Relaxed structures: P63/mmc Hf(10-10) on P42/mnm Bi2MgO6(100)

3 cells of Hf(10-10) on 1 of Bi2MgO6(100), with [0001] along [010]; the film is strained by +2.3% and −3.9% in the plane and +0.0% along its normal. The learned potential PET-MAD placed the film on the substrate, for up to three pairs of terminations. DFT then relaxed up to 6 Å on each side of the interface, with the rest of the substrate held and the rest of the film rigid, and the same atoms of each slab alone.

The interface (Bi20Hf30Mg10O60), relaxed in r2SCAN+rVV10:
120
Lattice="4.826 0 0 0 9.7636 0 0 0 51.84" pbc="T T F"
O 0.417 8.367 6.735
O 4.295 9.166 7.096
O 2.982 6.194 7.298
Bi 2.434 7.954 8.158
Bi 2.457 1.627 8.28
Mg 2.328 4.993 8.689
O 1.436 3.274 9.072
O 1.54 9.762 9.153
O 1.403 6.548 9.339
O 3.96 1.64 9.722
O 3.925 4.832 9.786
O 3.859 8.112 9.751
Mg 0.007 9.736 10.676
Bi 0.037 3.242 10.773
Bi 4.788 6.547 10.79
O 0.978 1.598 11.596
O 0.997 4.881 11.646
O 0.891 8.175 11.705
O 3.352 0.003 12.175
O 3.339 3.256 12.199
O 3.304 6.475 12.223
Bi 2.413 1.628 13.168
Mg 2.413 4.882 13.168
Bi 2.413 8.135 13.168
O 1.458 0 14.123
O 1.486 3.273 14.095
O 1.486 6.491 14.095
O 3.871 4.882 14.626
O 3.899 1.609 14.654
O 3.899 8.155 14.654
Mg 0 0 15.581
Bi 0 3.253 15.581
Bi 0 6.51 15.581
O 0.927 1.609 16.508
O 0.955 4.882 16.536
O 0.927 8.155 16.508
O 3.368 0 17.039
O 3.34 3.273 17.067
O 3.34 6.491 17.067
Bi 2.413 1.628 17.994
Mg 2.413 4.882 17.994
Bi 2.413 8.135 17.994
O 1.458 0 18.949
O 1.486 3.273 18.921
O 1.486 6.491 18.921
O 3.899 1.609 19.48
O 3.871 4.882 19.452
O 3.899 8.155 19.48
Mg 0 0 20.407
Bi 0 3.253 20.407
Bi 0 6.51 20.407
O 0.927 1.609 21.334
O 0.927 8.155 21.334
O 0.955 4.882 21.362
O 3.368 0 21.865
O 3.34 3.273 21.893
O 3.34 6.491 21.893
Bi 2.413 1.628 22.82
Mg 2.413 4.882 22.82
Bi 2.413 8.135 22.82
O 1.486 3.273 23.747
O 1.486 6.491 23.747
O 1.458 0 23.775
O 3.899 1.609 24.306
O 3.871 4.882 24.278
O 3.899 8.155 24.306
Mg 0 0 25.233
Bi 0 3.253 25.233
Bi 0 6.51 25.233
O 0.932 1.614 26.149
O 1.063 4.83 26.107
O 0.966 8.1 26.258
O 3.349 0.115 26.698
O 3.39 6.33 26.709
O 3.808 3.525 27.47
Mg 2.316 4.919 27.568
Bi 2.223 1.462 27.738
Bi 2.546 8.056 27.669
O 1.248 6.474 28.652
O 1.166 9.623 28.674
Bi 4.595 3.023 29.422
O 1.677 3.954 29.357
Mg 4.673 8.918 29.792
Bi 1.43 5.838 30.574
O 3.886 0.605 30.763
O 4.234 4.706 30.851
O 4.561 7.498 31.115
O 0.346 2.534 32.404
Hf 4.063 0.853 32.614
Hf 4.097 4.192 32.812
O 1.983 0.692 32.897
O 2.069 4.262 32.892
Hf 4.26 7.374 33.02
Hf 1.762 2.476 33.951
Hf 1.755 5.799 34.201
Hf 1.748 8.958 34.184
Hf 4.12 2.504 35.917
Hf 4.137 5.742 35.859
Hf 4.137 9.028 35.852
Hf 1.714 0.847 36.828
Hf 1.715 4.143 36.841
Hf 1.701 7.386 36.886
Hf 4.14 0.874 38.729
Hf 4.14 4.128 38.729
Hf 4.14 7.383 38.729
Hf 1.726 2.501 39.609
Hf 1.726 5.755 39.609
Hf 1.726 9.01 39.609
Hf 4.137 2.499 41.465
Hf 4.137 5.754 41.465
Hf 4.137 9.008 41.465
Hf 1.724 0.872 42.38
Hf 1.724 4.127 42.38
Hf 1.724 7.381 42.38
Hf 4.142 0.869 44.189
Hf 4.142 4.123 44.189
Hf 4.142 7.378 44.189
Hf 1.73 2.496 45.099
Hf 1.73 5.75 45.099
Hf 1.73 9.005 45.099

The strained slab of P63/mmc Hf(10-10) alone (Hf30), relaxed in r2SCAN+rVV10:
30
Lattice="4.826 0 0 0 9.7636 0 0 0 25.6" pbc="T T F"
Hf 4.183 0.896 6.863
Hf 4.183 4.15 6.862
Hf 4.183 7.404 6.864
Hf 1.77 2.524 7.739
Hf 1.77 5.777 7.739
Hf 1.77 9.034 7.739
Hf 4.183 2.515 9.594
Hf 4.183 5.769 9.594
Hf 4.183 9.024 9.594
Hf 1.769 0.887 10.488
Hf 1.77 4.142 10.488
Hf 1.769 7.397 10.488
Hf 4.183 0.886 12.367
Hf 4.183 4.14 12.367
Hf 4.183 7.395 12.367
Hf 1.77 2.513 13.247
Hf 1.77 5.767 13.247
Hf 1.77 9.022 13.247
Hf 4.18 2.511 15.102
Hf 4.18 5.766 15.102
Hf 4.18 9.02 15.102
Hf 1.767 0.884 16.017
Hf 1.767 4.138 16.017
Hf 1.767 7.393 16.017
Hf 4.185 0.88 17.826
Hf 4.185 4.135 17.826
Hf 4.185 7.389 17.826
Hf 1.774 2.507 18.736
Hf 1.774 5.762 18.736
Hf 1.774 9.017 18.736
